Relaxed point defects in MnFeCo2 (P4/mmm)

Each is one defect in a periodic cell, named by the atoms that it adds and removes. Nearby atoms may have rearranged, and its site needn't be the most stable one. Unless it was free, the lattice is the bulk crystal's, which may come from another functional.

Cd in place of one Mn atom (CdCo32Fe16Mn15, net moment 141.6 μB), relaxed in r2SCAN:
64
Lattice="0 8.0458 -5.6765 8.0458 0 -5.6765 0 -8.0458 -5.6765" pbc="T T T"
Fe 6.035 -2.013 -14.184
Mn 4.027 0.002 -14.19
Fe 6.035 2.017 -14.184
Co 6.035 -4.019 -12.77
Co 4.029 -2.012 -12.77
Co 2.074 0.002 -12.808
Co 6.039 0.002 -12.769
Co 4.029 2.016 -12.77
Co 6.035 4.023 -12.77
Fe 6.03 -6.024 -11.352
Mn 4.027 -4.021 -11.352
Fe 2.024 -2.018 -11.352
Fe 6.038 -2.009 -11.352
Cd 0.004 0.002 -11.352
Mn 4.038 0.002 -11.352
Fe 2.024 2.022 -11.352
Fe 6.038 2.014 -11.352
Mn 4.027 4.025 -11.352
Fe 6.03 6.028 -11.351
Co 4.025 -6.029 -9.933
Co 2.018 -4.023 -9.933
Co 6.035 -4.019 -9.933
Co 0.004 -2.068 -9.896
Co 4.029 -2.012 -9.933
Co 2.074 0.002 -9.896
Co 6.039 0.002 -9.935
Co 4.029 2.016 -9.933
Co 2.018 4.027 -9.933
Co 6.035 4.023 -9.933
Co 4.025 6.034 -9.933
Fe 2.019 -6.028 -8.519
Mn 0.004 -4.021 -8.513
Mn 4.027 -4.021 -8.513
Fe 2.019 -2.013 -8.507
Fe 6.034 -2.013 -8.52
Mn 0.004 0.002 -8.501
Mn 4.027 0.002 -8.513
Fe 2.019 2.017 -8.507
Fe 6.035 2.017 -8.519
Mn 0.004 4.025 -8.513
Mn 4.027 4.025 -8.513
Fe 2.019 6.033 -8.519
Co 0.004 -5.974 -7.131
Co 2.018 -4.019 -7.094
Co 0.004 -2.009 -7.092
Co 4.025 -2.012 -7.094
Co 2.015 0.002 -7.092
Co 5.98 0.002 -7.131
Co 0.004 2.013 -7.092
Co 4.025 2.016 -7.094
Co 2.018 4.023 -7.094
Co 0.004 5.978 -7.131
Mn 0.004 -4.009 -5.675
Fe 2.015 -2.009 -5.675
Mn 0.004 0.002 -5.675
Mn 4.015 0.002 -5.675
Fe 2.015 2.014 -5.675
Mn 0.004 4.014 -5.675
Co 0.004 -2.009 -4.258
Co 2.015 0.002 -4.258
Co 0.004 2.013 -4.258
Co 0.004 -5.974 -4.219
Co 5.98 0.002 -4.219
Mn 0.004 0.002 -2.849

Cd in place of one Fe atom (CdCo32Fe15Mn16, net moment 141.1 μB), relaxed in r2SCAN:
64
Lattice="0 8.0458 -5.6765 8.0458 0 -5.6765 0 -8.0458 -5.6765" pbc="T T T"
Co 7.98 2.014 -15.552
Fe 6.038 -2.009 -14.19
Mn 8.043 -0.004 -14.18
Fe 6.038 2.014 -14.19
Mn 8.043 4.032 -14.18
Co 6.037 -4.016 -12.769
Co 4.031 -2.01 -12.769
Co 6.039 -0.002 -12.769
Co 6.039 4.03 -12.769
Mn 4.028 -4.02 -11.352
Fe 6.038 -2.009 -11.352
Mn 0.002 0 -11.351
Mn 4.029 0 -11.352
Cd 2.015 2.014 -11.352
Fe 6.046 2.014 -11.352
Mn 4.029 4.027 -11.352
Fe 6.038 6.037 -11.352
Co 6.037 -4.016 -9.934
Co 4.031 -2.01 -9.934
Co 2.015 -0.067 -9.876
Co 6.039 -0.002 -9.934
Co 4.096 2.014 -9.876
Co 6.039 4.03 -9.934
Co 2.015 4.095 -9.876
Co 4.031 6.038 -9.934
Co 6.037 8.043 -9.934
Fe 2.016 -6.032 -8.516
Mn 4.033 -4.014 -8.524
Fe 2.015 -2.009 -8.513
Fe 6.038 -2.009 -8.513
Mn 4.033 -0.005 -8.503
Mn 8.043 -0.004 -8.524
Fe 2.015 2.014 -8.51
Fe 6.038 2.014 -8.513
Mn 4.034 4.032 -8.503
Mn 8.043 4.032 -8.524
Fe 2.015 6.037 -8.513
Mn 4.033 8.041 -8.524
Co 4.096 -6.032 -7.151
Co 2.015 -3.951 -7.151
Co 7.98 2.014 -7.151
Co -0.001 -2.008 -7.092
Co 4.031 -2.008 -7.092
Co 2.015 0.004 -7.088
Co 6.037 -0.002 -7.092
Co 0.006 2.014 -7.088
Co 4.025 2.014 -7.088
Co 2.015 4.024 -7.088
Co -0.001 6.035 -7.092
Mn 0.002 -4.018 -5.675
Fe 2.015 -2.001 -5.675
Mn 0.003 0.001 -5.675
Mn 4.027 0.001 -5.675
Fe 2.015 2.014 -5.675
Fe 6.03 2.014 -5.675
Mn 0.003 4.026 -5.675
Fe 2.015 6.029 -5.675
Co -0.001 -2.008 -4.258
Co 2.015 0.004 -4.263
Co 0.005 2.014 -4.263
Co 4.025 2.014 -4.263
Co 2.015 4.024 -4.263
Co -0.001 6.035 -4.258
Co 2.015 -0.067 -1.475

Cd in place of one Co atom (CdCo31Fe16Mn16, net moment 146.6 μB), relaxed in r2SCAN:
64
Lattice="0 8.0458 -5.6765 8.0458 0 -5.6765 0 -8.0458 -5.6765" pbc="T T T"
Fe 5.936 2.014 -14.113
Co 4.027 -2.009 -12.771
Co 6.032 -0.001 -12.763
Co 4.027 2.014 -12.771
Co 6.032 4.029 -12.763
Mn 4.025 -4.011 -11.346
Fe 2.023 -2.011 -11.348
Fe 6.031 -2.007 -11.348
Mn 4.029 -0.008 -11.346
Fe 6.047 2.014 -11.341
Mn 4.029 4.035 -11.346
Fe 6.031 6.035 -11.348
Co 6.043 -8.036 -9.932
Co 2.015 -4.021 -9.932
Co 6.043 -4.028 -9.932
Co 4.027 -2.009 -9.932
Co 2.011 0.009 -9.932
Co 6.038 0.002 -9.932
Cd 0.004 2.014 -9.932
Co 4.036 2.014 -9.932
Co 2.011 4.018 -9.932
Co 6.038 4.025 -9.932
Co 4.027 6.036 -9.932
Mn 4.025 -4.011 -8.519
Fe 2.023 -2.011 -8.517
Fe 6.031 -2.007 -8.517
Mn 4.029 -0.008 -8.519
Fe 6.047 2.014 -8.524
Mn 4.028 4.035 -8.519
Fe 2.023 6.039 -8.517
Fe 6.031 6.035 -8.517
Mn 4.025 8.038 -8.519
Mn 0.004 -0.091 -8.446
Fe 2.117 2.014 -8.437
Mn 0.004 4.119 -8.446
Co 0.004 -6.032 -7.091
Co 2.021 -4.017 -7.102
Co 0.004 -2.009 -7.094
Co 4.027 -2.009 -7.094
Co 2.021 -0.001 -7.087
Co 6.032 -0.001 -7.102
Co 0.004 2.014 -7.098
Co 4.027 2.014 -7.094
Co 2.021 4.029 -7.087
Co 6.032 4.029 -7.102
Co 0.004 6.037 -7.094
Co 2.021 8.044 -7.102
Fe 2.117 -6.032 -5.752
Fe 5.936 2.014 -5.752
Mn 0.004 -3.927 -5.742
Fe 2.023 -2.007 -5.672
Mn 0.004 0.006 -5.668
Mn 4.025 -0.008 -5.669
Fe 2.007 2.014 -5.664
Mn 0.004 4.022 -5.669
Mn 0.004 7.954 -5.742
Co 0.004 -2 -4.256
Co 2.015 0.002 -4.256
Co 0.004 2.014 -4.256
Co 4.017 2.014 -4.256
Co 0.004 6.027 -4.256
Mn 0.004 0.006 -2.844
Fe 2.007 2.014 -2.848
Mn 0.004 4.022 -2.843
